Relaxed structures from a DFT study of interstitial C at the Σ9 (114)[1-10] symmetric tilt grain boundary in bcc W; one C atom per 0.21 nm² of boundary, pulled along its normal at 0 K with the lateral lattice held, 34-site bicrystal 4.5 Å across at its narrowest with boundaries 13 Å apart

They can include metastable forms, forms that only their symmetry keeps from distorting, and reference structures, such as a clean host or a free molecule. Many lattices were held, and may come from another functional. Learned potentials proposed many of the starting structures, and made any amorphous part.

A periodic cell (2 C and 34 W atoms), relaxed in r2SCAN with the lattice held, which leaves a compressive stress of 3.3 GPa along z:
36
Lattice="4.487 0 0 -2.2435 4.7592 0 0 0 26.1232" pbc="T T T"
W -1.124 2.542 0.09
W 1.121 4.578 0.09
C -1.124 4.738 0.09
W 1.12 1.804 1.443
W -1.124 3.985 2.227
W 3.363 1.291 2.896
W 1.12 3.444 3.64
W 1.119 0.787 4.396
W -1.124 2.9 5.139
W 3.362 0.262 5.879
W 1.119 2.38 6.621
W -1.125 4.498 7.363
W 3.362 1.86 8.103
W 1.118 3.972 8.846
W 1.118 1.315 9.602
W -1.126 3.469 10.346
W 3.361 0.775 11.015
W 1.118 2.955 11.799
C 3.361 0.022 13.152
W 1.116 0.182 13.15
W 3.361 2.218 13.152
W 1.117 2.956 14.505
W 3.361 0.776 15.289
W -1.126 3.469 15.958
W 1.117 1.316 16.702
W 1.118 3.973 17.457
W 3.361 1.861 18.201
W -1.126 4.499 18.94
W 1.118 2.38 19.683
W 3.362 0.262 20.425
W -1.125 2.9 21.165
W 1.119 0.788 21.908
W 1.119 3.445 22.663
W 3.363 1.291 23.407
W -1.124 3.985 24.076
W 1.12 1.804 24.86

A periodic cell (2 C and 34 W atoms), relaxed in r2SCAN with the lattice held, which leaves a tensile stress of 10.7 GPa along z:
36
Lattice="4.487 0 0 -2.2435 4.7592 0 0 0 26.9069" pbc="T T T"
W -1.124 2.554 0.093
W 1.122 4.594 0.087
C -1.124 4.74 0.092
W 1.119 1.794 1.485
W -1.124 3.976 2.297
W 3.363 1.29 2.992
W 1.119 3.433 3.764
W 1.119 0.778 4.532
W -1.124 2.894 5.299
W 3.363 0.257 6.057
W 1.119 2.376 6.819
W -1.125 4.496 7.582
W 3.362 1.859 8.34
W 1.119 3.975 9.106
W 1.118 1.32 9.875
W -1.126 3.463 10.647
W 3.361 0.777 11.341
W 1.118 2.958 12.154
C 3.361 0.012 13.545
W 1.116 0.157 13.541
W 3.362 2.199 13.546
W 1.118 2.959 14.938
W 3.361 0.777 15.751
W -1.126 3.462 16.445
W 1.118 1.32 17.218
W 1.118 3.975 17.986
W 3.362 1.859 18.752
W -1.125 4.496 19.51
W 1.118 2.376 20.273
W 3.362 0.256 21.036
W -1.125 2.893 21.794
W 1.119 0.777 22.56
W 1.119 3.432 23.329
W 3.363 1.289 24.101
W -1.124 3.975 24.795
W 1.119 1.794 25.608

A periodic cell (2 C and 34 W atoms), relaxed in r2SCAN with the lattice held, which leaves a tensile stress of 21.9 GPa along z:
36
Lattice="4.487 0 0 -2.2435 4.7592 0 0 0 27.6906" pbc="T T T"
W -1.122 2.571 0.094
W 1.124 4.615 0.094
C -1.122 4.748 0.094
W 1.121 1.788 1.525
W -1.122 3.97 2.37
W 3.364 1.294 3.085
W 1.121 3.429 3.889
W 1.12 0.777 4.67
W -1.123 2.897 5.457
W 3.364 0.262 6.234
W 1.12 2.383 7.016
W -1.124 4.504 7.798
W 3.363 1.869 8.575
W 1.12 3.989 9.363
W 1.12 1.337 10.144
W -1.124 3.472 10.948
W 3.362 0.795 11.662
W 1.119 2.977 12.508
C 3.362 0.016 13.939
W 1.118 0.149 13.94
W 3.362 2.193 13.939
W 1.119 2.976 15.37
W 3.362 0.793 16.215
W -1.124 3.47 16.93
W 1.12 1.335 17.734
W 1.12 3.987 18.515
W 3.363 1.867 19.303
W -1.124 4.502 20.08
W 1.12 2.381 20.862
W 3.364 0.26 21.644
W -1.123 2.895 22.42
W 1.12 0.775 23.209
W 1.12 3.427 23.99
W 3.364 1.292 24.794
W -1.122 3.969 25.508
W 1.121 1.787 26.353

A periodic cell (2 C and 34 W atoms), relaxed in r2SCAN with the lattice held, which leaves a tensile stress of 30.7 GPa along z:
36
Lattice="4.487 0 0 -2.2435 4.7592 0 0 0 28.4743" pbc="T T T"
W -1.121 2.573 0.094
W 1.123 4.619 0.094
C -1.12 4.742 0.095
W 1.123 1.768 1.563
W -1.12 3.952 2.444
W 3.366 1.283 3.177
W 1.122 3.415 4.012
W 1.122 0.767 4.807
W -1.121 2.891 5.615
W 3.366 0.259 6.411
W 1.122 2.383 7.212
W -1.121 4.507 8.013
W 3.366 1.875 8.809
W 1.122 3.999 9.617
W 1.122 1.351 10.413
W -1.121 3.483 11.247
W 3.365 0.814 11.98
W 1.121 2.997 12.862
C 3.365 0.024 14.33
W 1.12 0.147 14.331
W 3.365 2.193 14.331
W 1.121 2.997 15.8
W 3.365 0.814 16.681
W -1.121 3.483 17.414
W 1.122 1.351 18.248
W 1.122 3.999 19.044
W 3.365 1.876 19.852
W -1.122 4.508 20.648
W 1.122 2.384 21.449
W 3.366 0.26 22.251
W -1.121 2.892 23.046
W 1.122 0.768 23.855
W 1.122 3.416 24.65
W 3.366 1.284 25.484
W -1.121 3.952 26.218
W 1.123 1.769 27.099

A periodic cell (2 C and 34 W atoms), relaxed in r2SCAN with the lattice held, which leaves a tensile stress of 37.0 GPa along z:
36
Lattice="4.487 0 0 -2.2435 4.7592 0 0 0 29.258" pbc="T T T"
W -1.113 2.56 0.096
W 1.131 4.606 0.096
C -1.113 4.722 0.093
W 1.13 1.737 1.597
W -1.115 3.92 2.521
W 3.37 1.259 3.271
W 1.126 3.392 4.131
W 1.126 0.748 4.946
W -1.118 2.878 5.773
W 3.368 0.25 6.59
W 1.124 2.38 7.411
W -1.12 4.509 8.233
W 3.367 1.881 9.049
W 1.123 4.011 9.875
W 1.123 1.367 10.69
W -1.121 3.5 11.55
W 3.365 0.839 12.3
W 1.121 3.023 13.224
C 3.366 0.038 14.727
W 1.121 0.154 14.725
W 3.366 2.2 14.724
W 1.123 3.024 16.225
W 3.367 0.84 17.149
W -1.118 3.501 17.9
W 1.127 1.368 18.76
W 1.127 4.012 19.575
W 3.371 1.882 20.402
W -1.116 4.51 21.218
W 1.128 2.381 22.039
W 3.372 0.251 22.86
W -1.114 2.879 23.677
W 1.129 0.749 24.503
W 1.129 3.393 25.318
W 3.374 1.26 26.178
W -1.112 3.92 26.929
W 1.132 1.736 27.853

A periodic cell (2 C and 34 W atoms), relaxed in r2SCAN with the lattice held, which leaves a tensile stress of 41.4 GPa along z:
36
Lattice="4.487 0 0 -2.2435 4.7592 0 0 0 30.0417" pbc="T T T"
W -1.113 2.54 0.095
W 1.13 4.586 0.098
C -1.114 4.696 0.1
W 1.131 1.698 1.62
W -1.114 3.883 2.598
W 3.371 1.233 3.365
W 1.127 3.372 4.245
W 1.127 0.73 5.086
W -1.117 2.867 5.927
W 3.37 0.245 6.765
W 1.126 2.381 7.605
W -1.118 4.517 8.446
W 3.368 1.895 9.283
W 1.125 4.031 10.126
W 1.125 1.39 10.965
W -1.12 3.529 11.845
W 3.366 0.881 12.613
W 1.122 3.064 13.595
C 3.367 0.065 15.094
W 1.124 0.176 15.104
W 3.367 2.22 15.118
W 1.123 3.062 16.647
W 3.367 0.875 17.619
W -1.118 3.527 18.385
W 1.126 1.388 19.264
W 1.126 4.03 20.107
W 3.37 1.892 20.948
W -1.117 4.515 21.786
W 1.128 2.379 22.626
W 3.372 0.243 23.467
W -1.115 2.866 24.304
W 1.128 0.729 25.146
W 1.128 3.371 25.988
W 3.373 1.232 26.867
W -1.113 3.883 27.635
W 1.131 1.698 28.611

A periodic cell (2 C and 34 W atoms), relaxed in r2SCAN with the lattice held, which leaves a tensile stress of 43.0 GPa along z:
36
Lattice="4.487 0 0 -2.2435 4.7592 0 0 0 30.4335" pbc="T T T"
W -1.117 2.534 0.096
W 1.126 4.578 0.099
C -1.118 4.686 0.105
W 1.129 1.681 1.629
W -1.113 3.865 2.643
W 3.372 1.222 3.418
W 1.128 3.363 4.305
W 1.129 0.722 5.16
W -1.114 2.862 6.009
W 3.372 0.241 6.856
W 1.128 2.38 7.705
W -1.116 4.519 8.554
W 3.371 1.898 9.402
W 1.127 4.038 10.25
W 1.127 1.396 11.107
W -1.118 3.538 11.992
W 3.367 0.894 12.768
W 1.121 3.078 13.776
C 3.365 0.076 15.317
W 1.121 0.184 15.311
W 3.364 2.228 15.312
W 1.118 3.081 16.846
W 3.361 0.897 17.859
W -1.124 3.539 18.634
W 1.12 1.398 19.521
W 1.119 4.039 20.377
W 3.362 1.9 21.225
W -1.125 4.52 22.072
W 1.119 2.381 22.922
W 3.363 0.242 23.77
W -1.124 2.863 24.619
W 1.12 0.723 25.465
W 1.12 3.366 26.324
W 3.365 1.223 27.21
W -1.12 3.868 27.985
W 1.125 1.683 28.992

A periodic cell (2 C and 34 W atoms), relaxed in PBEsol with the lattice held, which leaves a compressive stress of 3.3 GPa along z:
36
Lattice="4.4637 0 0 -2.2319 4.7345 0 0 0 25.9875" pbc="T T T"
W -1.115 2.529 0.081
W 1.118 4.542 0.083
C -1.115 4.72 0.081
W 1.117 1.8 1.427
W -1.115 3.967 2.206
W 3.349 1.28 2.87
W 1.117 3.423 3.617
W 1.117 0.782 4.365
W -1.115 2.882 5.103
W 3.348 0.257 5.838
W 1.116 2.364 6.578
W -1.116 4.471 7.317
W 3.347 1.846 8.052
W 1.116 3.946 8.791
W 1.115 1.305 9.539
W -1.117 3.447 10.286
W 3.347 0.761 10.95
W 1.115 2.928 11.729
C 3.346 0.007 13.075
W 1.114 0.186 13.075
W 3.347 2.199 13.075
W 1.115 2.928 14.421
W 3.347 0.761 15.199
W -1.117 3.447 15.863
W 1.114 1.305 16.611
W 1.115 3.946 17.359
W 3.347 1.845 18.097
W -1.117 4.47 18.832
W 1.115 2.363 19.572
W 3.347 0.257 20.311
W -1.116 2.882 21.046
W 1.116 0.781 21.785
W 1.116 3.423 22.533
W 3.348 1.28 23.28
W -1.116 3.966 23.944
W 1.116 1.799 24.723

A periodic cell (2 C and 34 W atoms), relaxed in PBEsol with the lattice held, which leaves a tensile stress of 10.6 GPa along z:
36
Lattice="4.4637 0 0 -2.2319 4.7345 0 0 0 26.7671" pbc="T T T"
W -1.122 2.545 0.084
W 1.111 4.56 0.092
C -1.121 4.726 0.085
W 1.11 1.795 1.467
W -1.122 3.962 2.274
W 3.341 1.284 2.965
W 1.11 3.415 3.74
W 1.109 0.776 4.501
W -1.123 2.881 5.262
W 3.34 0.257 6.017
W 1.108 2.365 6.776
W -1.124 4.473 7.535
W 3.339 1.85 8.29
W 1.108 3.954 9.051
W 1.107 1.315 9.811
W -1.125 3.446 10.587
W 3.338 0.768 11.277
W 1.106 2.935 12.084
C 3.337 0.003 13.467
W 1.105 0.169 13.462
W 3.338 2.185 13.468
W 1.106 2.936 14.851
W 3.338 0.767 15.658
W -1.126 3.446 16.349
W 1.106 1.314 17.124
W 1.107 3.954 17.885
W 3.338 1.849 18.646
W -1.125 4.473 19.401
W 1.107 2.364 20.159
W 3.34 0.256 20.918
W -1.124 2.88 21.673
W 1.108 0.775 22.434
W 1.109 3.414 23.195
W 3.341 1.283 23.97
W -1.122 3.962 24.661
W 1.11 1.794 25.468

A periodic cell (2 C and 34 W atoms), relaxed in PBEsol with the lattice held, which leaves a tensile stress of 21.8 GPa along z:
36
Lattice="4.4637 0 0 -2.2319 4.7345 0 0 0 27.5467" pbc="T T T"
W -1.123 2.554 0.089
W 1.111 4.571 0.088
C -1.123 4.726 0.089
W 1.109 1.78 1.509
W -1.123 3.947 2.348
W 3.341 1.277 3.063
W 1.109 3.401 3.868
W 1.108 0.765 4.641
W -1.123 2.872 5.424
W 3.34 0.251 6.198
W 1.108 2.361 6.976
W -1.124 4.47 7.753
W 3.339 1.849 8.527
W 1.108 3.957 9.31
W 1.107 1.321 10.083
W -1.125 3.445 10.888
W 3.338 0.775 11.603
W 1.106 2.942 12.442
W 1.105 0.151 13.862
W 3.338 2.168 13.862
C 1.105 4.731 13.862
W 1.106 2.943 15.283
W 3.338 0.775 16.121
W -1.125 3.445 16.836
W 1.107 1.321 17.641
W 1.108 3.957 18.414
W 3.339 1.85 19.197
W -1.125 4.471 19.972
W 1.108 2.362 20.749
W 3.34 0.252 21.526
W -1.123 2.873 22.301
W 1.108 0.766 23.084
W 1.109 3.402 23.856
W 3.341 1.278 24.662
W -1.123 3.947 25.377
W 1.109 1.78 26.215

A periodic cell (2 C and 34 W atoms), relaxed in PBEsol with the lattice held, which leaves a tensile stress of 30.7 GPa along z:
36
Lattice="4.4637 0 0 -2.2319 4.7345 0 0 0 28.3264" pbc="T T T"
W -1.124 2.557 0.087
W 1.109 4.574 0.089
C -1.124 4.721 0.088
W 1.108 1.761 1.542
W -1.124 3.927 2.417
W 3.339 1.266 3.155
W 1.107 3.387 3.988
W 1.107 0.754 4.775
W -1.125 2.864 5.578
W 3.339 0.245 6.373
W 1.107 2.358 7.168
W -1.126 4.47 7.964
W 3.339 1.851 8.759
W 1.107 3.962 9.562
W 1.107 1.329 10.349
W -1.125 3.449 11.182
W 3.338 0.788 11.92
W 1.106 2.955 12.795
C 1.105 4.729 14.249
W 1.105 0.141 14.25
W 3.338 2.158 14.25
W 1.105 2.954 15.706
W 3.337 0.787 16.58
W -1.126 3.449 17.318
W 1.106 1.328 18.151
W 1.107 3.962 18.938
W 3.338 1.851 19.741
W -1.126 4.47 20.536
W 1.106 2.357 21.332
W 3.339 0.245 22.127
W -1.125 2.864 22.922
W 1.106 0.753 23.725
W 1.106 3.387 24.512
W 3.339 1.266 25.345
W -1.124 3.928 26.083
W 1.108 1.761 26.958

A periodic cell (2 C and 34 W atoms), relaxed in PBEsol with the lattice held, which leaves a tensile stress of 37.0 GPa along z:
36
Lattice="4.4637 0 0 -2.2319 4.7345 0 0 0 29.106" pbc="T T T"
W -1.122 2.557 0.086
W 1.11 4.571 0.086
C -1.122 4.713 0.088
W 1.11 1.738 1.57
W -1.122 3.904 2.489
W 3.341 1.252 3.248
W 1.108 3.373 4.106
W 1.108 0.742 4.912
W -1.123 2.857 5.733
W 3.341 0.241 6.549
W 1.108 2.358 7.364
W -1.124 4.476 8.178
W 3.341 1.86 8.994
W 1.109 3.975 9.816
W 1.109 1.344 10.622
W -1.123 3.466 11.479
W 3.34 0.812 12.237
W 1.107 2.979 13.156
C 3.34 0.005 14.64
W 1.108 0.147 14.636
W 3.34 2.161 14.64
W 1.107 2.98 16.123
W 3.34 0.813 17.042
W -1.123 3.466 17.802
W 1.109 1.344 18.658
W 1.109 3.976 19.465
W 3.341 1.86 20.286
W -1.124 4.476 21.102
W 1.108 2.359 21.916
W 3.341 0.242 22.731
W -1.123 2.858 23.547
W 1.108 0.742 24.368
W 1.108 3.373 25.174
W 3.341 1.252 26.032
W -1.122 3.905 26.79
W 1.11 1.739 27.708

A periodic cell (2 C and 34 W atoms), relaxed in PBEsol with the lattice held, which leaves a tensile stress of 41.3 GPa along z:
36
Lattice="4.4637 0 0 -2.2319 4.7345 0 0 0 29.8856" pbc="T T T"
W -1.119 2.548 0.083
W 1.112 4.559 0.085
C -1.119 4.697 0.085
W 1.114 1.707 1.586
W -1.118 3.871 2.563
W 3.344 1.23 3.34
W 1.111 3.354 4.217
W 1.111 0.724 5.049
W -1.12 2.845 5.885
W 3.344 0.232 6.723
W 1.111 2.355 7.556
W -1.122 4.478 8.388
W 3.342 1.865 9.227
W 1.111 3.986 10.063
W 1.111 1.355 10.894
W -1.123 3.479 11.771
W 3.34 0.837 12.547
W 1.107 3.001 13.522
C 3.34 0.013 15.024
W 1.108 0.153 15.02
W 3.34 2.161 15.026
W 1.106 3.003 16.53
W 3.339 0.838 17.505
W -1.123 3.48 18.284
W 1.109 1.356 19.158
W 1.109 3.987 19.991
W 3.341 1.866 20.827
W -1.123 4.479 21.665
W 1.11 2.356 22.498
W 3.342 0.233 23.331
W -1.122 2.846 24.168
W 1.11 0.725 25.004
W 1.11 3.356 25.837
W 3.343 1.231 26.712
W -1.119 3.874 27.491
W 1.114 1.708 28.463

A periodic cell (2 C and 34 W atoms), relaxed in PBEsol with the lattice held, which leaves a tensile stress of 42.9 GPa along z:
36
Lattice="4.4637 0 0 -2.2319 4.7345 0 0 0 30.2754" pbc="T T T"
W -1.121 2.545 0.088
W 1.11 4.553 0.089
C -1.121 4.69 0.091
W 1.112 1.693 1.602
W -1.121 3.857 2.609
W 3.342 1.222 3.398
W 1.109 3.35 4.278
W 1.109 0.718 5.126
W -1.123 2.841 5.969
W 3.342 0.23 6.816
W 1.109 2.355 7.657
W -1.123 4.481 8.497
W 3.341 1.87 9.345
W 1.109 3.993 10.188
W 1.11 1.362 11.036
W -1.124 3.489 11.916
W 3.339 0.854 12.705
W 1.106 3.018 13.713
C 3.339 0.021 15.226
W 1.107 0.157 15.225
W 3.339 2.165 15.226
W 1.107 3.018 16.737
W 3.34 0.855 17.748
W -1.123 3.488 18.536
W 1.11 1.362 19.416
W 1.11 3.993 20.265
W 3.342 1.869 21.107
W -1.122 4.481 21.955
W 1.11 2.355 22.795
W 3.343 0.229 23.636
W -1.122 2.841 24.484
W 1.11 0.717 25.326
W 1.109 3.349 26.174
W 3.342 1.222 27.055
W -1.12 3.856 27.843
W 1.112 1.693 28.853

A periodic cell (2 C and 34 W atoms), relaxed in RPBE with the lattice held, which leaves a compressive stress of 3.0 GPa along z:
36
Lattice="4.5238 0 0 -2.2619 4.7982 0 0 0 26.3371" pbc="T T T"
W -1.131 2.559 0.086
W 1.132 4.606 0.084
C -1.131 4.771 0.086
W 1.131 1.813 1.449
W -1.132 4.013 2.24
W 3.392 1.293 2.915
W 1.13 3.464 3.668
W 1.13 0.787 4.429
W -1.132 2.916 5.176
W 3.392 0.257 5.922
W 1.13 2.393 6.67
W -1.132 4.528 7.419
W 3.391 1.869 8.165
W 1.13 3.998 8.912
W 1.129 1.321 9.673
W -1.133 3.493 10.426
W 3.391 0.772 11.101
W 1.129 2.972 11.892
C 3.39 0.014 13.254
W 1.128 0.178 13.252
W 3.39 2.227 13.255
W 1.129 2.972 14.618
W 3.391 0.772 15.408
W -1.133 3.493 16.083
W 1.129 1.321 16.837
W 1.129 3.999 17.597
W 3.391 1.869 18.345
W -1.133 4.528 19.09
W 1.129 2.393 19.839
W 3.392 0.257 20.587
W -1.132 2.916 21.333
W 1.13 0.787 22.081
W 1.13 3.464 22.841
W 3.392 1.293 23.595
W -1.132 4.013 24.27
W 1.131 1.813 25.06

A periodic cell (2 C and 34 W atoms), relaxed in RPBE with the lattice held, which leaves a tensile stress of 9.7 GPa along z:
36
Lattice="4.5238 0 0 -2.2619 4.7982 0 0 0 27.1272" pbc="T T T"
W -1.134 2.578 0.089
W 1.129 4.631 0.086
C -1.134 4.78 0.089
W 1.128 1.81 1.49
W -1.134 4.01 2.31
W 3.39 1.297 3.011
W 1.128 3.457 3.793
W 1.127 0.781 4.566
W -1.134 2.914 5.337
W 3.39 0.256 6.102
W 1.127 2.392 6.871
W -1.135 4.528 7.639
W 3.389 1.87 8.404
W 1.128 4.002 9.175
W 1.127 1.326 9.948
W -1.135 3.486 10.73
W 3.388 0.773 11.432
W 1.127 2.974 12.251
C 3.388 0.003 13.653
W 1.126 0.153 13.655
W 3.389 2.205 13.652
W 1.127 2.973 15.054
W 3.388 0.773 15.874
W -1.135 3.486 16.575
W 1.126 1.326 17.357
W 1.127 4.002 18.13
W 3.388 1.87 18.9
W -1.135 4.528 19.666
W 1.127 2.391 20.434
W 3.389 0.255 21.203
W -1.135 2.913 21.968
W 1.127 0.781 22.739
W 1.128 3.457 23.512
W 3.39 1.297 24.294
W -1.134 4.01 24.995
W 1.128 1.81 25.814

A periodic cell (2 C and 34 W atoms), relaxed in RPBE with the lattice held, which leaves a tensile stress of 19.9 GPa along z:
36
Lattice="4.5238 0 0 -2.2619 4.7982 0 0 0 27.9173" pbc="T T T"
W -1.13 2.589 0.089
W 1.133 4.644 0.088
C -1.13 4.782 0.089
W 1.132 1.797 1.528
W -1.13 3.997 2.381
W 3.393 1.292 3.105
W 1.132 3.445 3.918
W 1.131 0.772 4.703
W -1.13 2.907 5.496
W 3.394 0.25 6.28
W 1.132 2.388 7.068
W -1.131 4.526 7.856
W 3.393 1.87 8.64
W 1.132 4.005 9.433
W 1.131 1.332 10.218
W -1.131 3.485 11.031
W 3.392 0.78 11.755
W 1.13 2.98 12.608
W 1.129 0.134 14.048
W 3.392 2.188 14.047
C 1.129 4.793 14.047
W 1.131 2.98 15.487
W 3.392 0.78 16.339
W -1.131 3.484 17.064
W 1.131 1.332 17.876
W 1.132 4.005 18.662
W 3.393 1.87 19.455
W -1.131 4.526 20.239
W 1.131 2.388 21.027
W 3.394 0.25 21.814
W -1.13 2.907 22.599
W 1.131 0.772 23.392
W 1.132 3.445 24.178
W 3.393 1.292 24.99
W -1.13 3.997 25.714
W 1.132 1.797 26.567

A periodic cell (2 C and 34 W atoms), relaxed in RPBE with the lattice held, which leaves a tensile stress of 27.8 GPa along z:
36
Lattice="4.5238 0 0 -2.2619 4.7982 0 0 0 28.7075" pbc="T T T"
W -1.129 2.598 0.093
W 1.134 4.652 0.094
C -1.129 4.782 0.091
W 1.133 1.783 1.568
W -1.129 3.982 2.458
W 3.394 1.286 3.204
W 1.132 3.435 4.045
W 1.131 0.765 4.846
W -1.131 2.903 5.659
W 3.393 0.25 6.463
W 1.13 2.39 7.269
W -1.133 4.53 8.075
W 3.39 1.876 8.879
W 1.129 4.014 9.692
W 1.128 1.344 10.493
W -1.135 3.493 11.334
W 3.388 0.797 12.079
W 1.125 2.997 12.97
W 1.125 0.127 14.44
W 3.387 2.181 14.445
C 1.126 4.795 14.444
W 1.126 2.997 15.921
W 3.388 0.797 16.811
W -1.135 3.493 17.558
W 1.128 1.344 18.399
W 1.128 4.014 19.199
W 3.39 1.876 20.012
W -1.133 4.53 20.817
W 1.13 2.39 21.623
W 3.393 0.249 22.429
W -1.131 2.904 23.233
W 1.131 0.765 24.046
W 1.132 3.436 24.847
W 3.394 1.286 25.687
W -1.129 3.982 26.434
W 1.134 1.782 27.325

A periodic cell (2 C and 34 W atoms), relaxed in RPBE with the lattice held, which leaves a tensile stress of 33.4 GPa along z:
36
Lattice="4.5238 0 0 -2.2619 4.7982 0 0 0 29.4976" pbc="T T T"
W -1.13 2.601 0.092
W 1.132 4.653 0.095
C -1.13 4.777 0.095
W 1.132 1.763 1.596
W -1.13 3.962 2.534
W 3.392 1.275 3.3
W 1.129 3.425 4.165
W 1.129 0.757 4.985
W -1.133 2.9 5.816
W 3.39 0.248 6.641
W 1.128 2.393 7.466
W -1.135 4.537 8.291
W 3.388 1.885 9.117
W 1.126 4.028 9.948
W 1.126 1.36 10.768
W -1.137 3.51 11.633
W 3.385 0.822 12.399
W 1.122 3.022 13.336
C 3.385 0.007 14.836
W 1.122 0.132 14.839
W 3.384 2.184 14.841
W 1.122 3.022 16.346
W 3.385 0.823 17.283
W -1.137 3.511 18.047
W 1.126 1.361 18.913
W 1.126 4.03 19.733
W 3.388 1.887 20.564
W -1.135 4.539 21.389
W 1.128 2.395 22.215
W 3.39 0.25 23.04
W -1.133 2.901 23.866
W 1.129 0.758 24.696
W 1.129 3.426 25.517
W 3.392 1.275 26.382
W -1.13 3.964 27.148
W 1.132 1.764 28.084

A periodic cell (2 C and 34 W atoms), relaxed in RPBE with the lattice held, which leaves a tensile stress of 37.2 GPa along z:
36
Lattice="4.5238 0 0 -2.2619 4.7982 0 0 0 30.2877" pbc="T T T"
W -1.136 2.592 0.09
W 1.126 4.642 0.103
C -1.136 4.761 0.115
W 1.128 1.731 1.611
W -1.134 3.927 2.615
W 3.389 1.253 3.4
W 1.126 3.407 4.282
W 1.126 0.741 5.129
W -1.135 2.889 5.976
W 3.389 0.241 6.822
W 1.126 2.391 7.666
W -1.136 4.542 8.509
W 3.388 1.894 9.356
W 1.126 4.042 10.202
W 1.126 1.374 11.049
W -1.137 3.529 11.93
W 3.385 0.853 12.716
W 1.123 3.051 13.713
C 3.386 0.021 15.225
W 1.124 0.142 15.232
W 3.386 2.19 15.238
W 1.123 3.05 16.763
W 3.384 0.852 17.76
W -1.139 3.529 18.541
W 1.124 1.375 19.424
W 1.124 4.043 20.273
W 3.386 1.894 21.117
W -1.138 4.542 21.964
W 1.124 2.392 22.808
W 3.387 0.242 23.653
W -1.137 2.89 24.499
W 1.125 0.741 25.344
W 1.124 3.409 26.193
W 3.387 1.254 27.074
W -1.135 3.933 27.857
W 1.128 1.733 28.849

A periodic cell (2 C and 34 W atoms), relaxed in RPBE with the lattice held, which leaves a tensile stress of 38.0 GPa along z:
36
Lattice="4.5238 0 0 -2.2619 4.7982 0 0 0 30.4852" pbc="T T T"
W -1.134 2.592 0.091
W 1.128 4.641 0.091
C -1.135 4.76 0.09
W 1.129 1.727 1.621
W -1.132 3.925 2.635
W 3.391 1.25 3.424
W 1.128 3.407 4.308
W 1.129 0.739 5.164
W -1.133 2.889 6.013
W 3.391 0.241 6.864
W 1.128 2.393 7.712
W -1.134 4.545 8.561
W 3.39 1.897 9.412
W 1.128 4.047 10.26
W 1.129 1.379 11.116
W -1.134 3.535 12.001
W 3.388 0.861 12.789
W 1.126 3.059 13.803
C 3.389 0.027 15.333
W 1.127 0.145 15.332
W 3.388 2.194 15.332
W 1.125 3.06 16.861
W 3.387 0.862 17.876
W -1.136 3.536 18.666
W 1.127 1.38 19.549
W 1.127 4.048 20.405
W 3.388 1.898 21.254
W -1.136 4.545 22.106
W 1.127 2.393 22.953
W 3.389 0.242 23.802
W -1.135 2.889 24.653
W 1.127 0.739 25.502
W 1.126 3.406 26.358
W 3.39 1.251 27.242
W -1.134 3.923 28.03
W 1.129 1.726 29.048

A periodic cell (34 W atoms), relaxed in r2SCAN with the lattice held, which leaves a compressive stress of 0.0 GPa along z:
34
Lattice="4.487 0 0 -2.2435 4.7592 0 0 0 26.1232" pbc="T T T"
W -1.122 2.416 0.06
W 1.119 4.516 0.367
W 1.121 1.891 1.456
W -1.122 4.047 2.126
W 3.365 1.35 2.874
W 1.121 3.486 3.616
W 1.121 0.822 4.379
W -1.122 2.95 5.107
W 3.364 0.308 5.856
W 1.12 2.424 6.612
W -1.124 4.537 7.36
W 3.362 1.903 8.097
W 1.119 4.028 8.837
W 1.118 1.36 9.607
W -1.126 3.496 10.369
W 3.361 0.784 11.044
W 1.116 2.959 11.759
W 3.36 2.346 13.121
W 1.119 0.246 13.426
W 1.117 2.873 14.518
W 3.361 0.716 15.187
W -1.126 3.413 15.935
W 1.117 1.277 16.677
W 1.117 3.941 17.441
W 3.361 1.813 18.168
W -1.125 4.455 18.918
W 1.119 2.338 19.673
W 3.363 0.225 20.422
W -1.124 2.859 21.158
W 1.12 0.734 21.898
W 1.12 3.402 22.668
W 3.364 1.266 23.431
W -1.122 3.978 24.105
W 1.122 1.803 24.821

A periodic cell (34 W atoms), relaxed in r2SCAN with the lattice held, which leaves a tensile stress of 28.9 GPa along z:
34
Lattice="4.487 0 0 -2.2435 4.7592 0 0 0 28.4743" pbc="T T T"
W -1.118 2.372 0.045
W 1.122 4.536 0.72
W 1.124 1.882 1.614
W -1.12 4.032 2.392
W 3.367 1.378 3.184
W 1.122 3.5 3.987
W 1.123 0.86 4.789
W -1.121 2.985 5.577
W 3.365 0.349 6.373
W 1.121 2.469 7.182
W -1.123 4.585 7.975
W 3.364 1.952 8.763
W 1.12 4.085 9.557
W 1.12 1.427 10.381
W -1.125 3.54 11.205
W 3.362 0.882 11.903
W 1.119 3.037 12.747
W -1.125 2.398 14.282
W 1.121 0.235 14.958
W 1.12 2.889 15.851
W 3.364 0.739 16.63
W -1.123 3.393 17.421
W 1.121 1.27 18.225
W 1.121 3.91 19.027
W 3.365 1.786 19.814
W -1.121 4.422 20.61
W 1.122 2.302 21.419
W 3.366 0.186 22.212
W -1.121 2.819 23
W 1.124 0.686 23.794
W 1.124 3.345 24.618
W 3.369 1.231 25.441
W -1.118 3.889 26.14
W 1.125 1.734 26.984
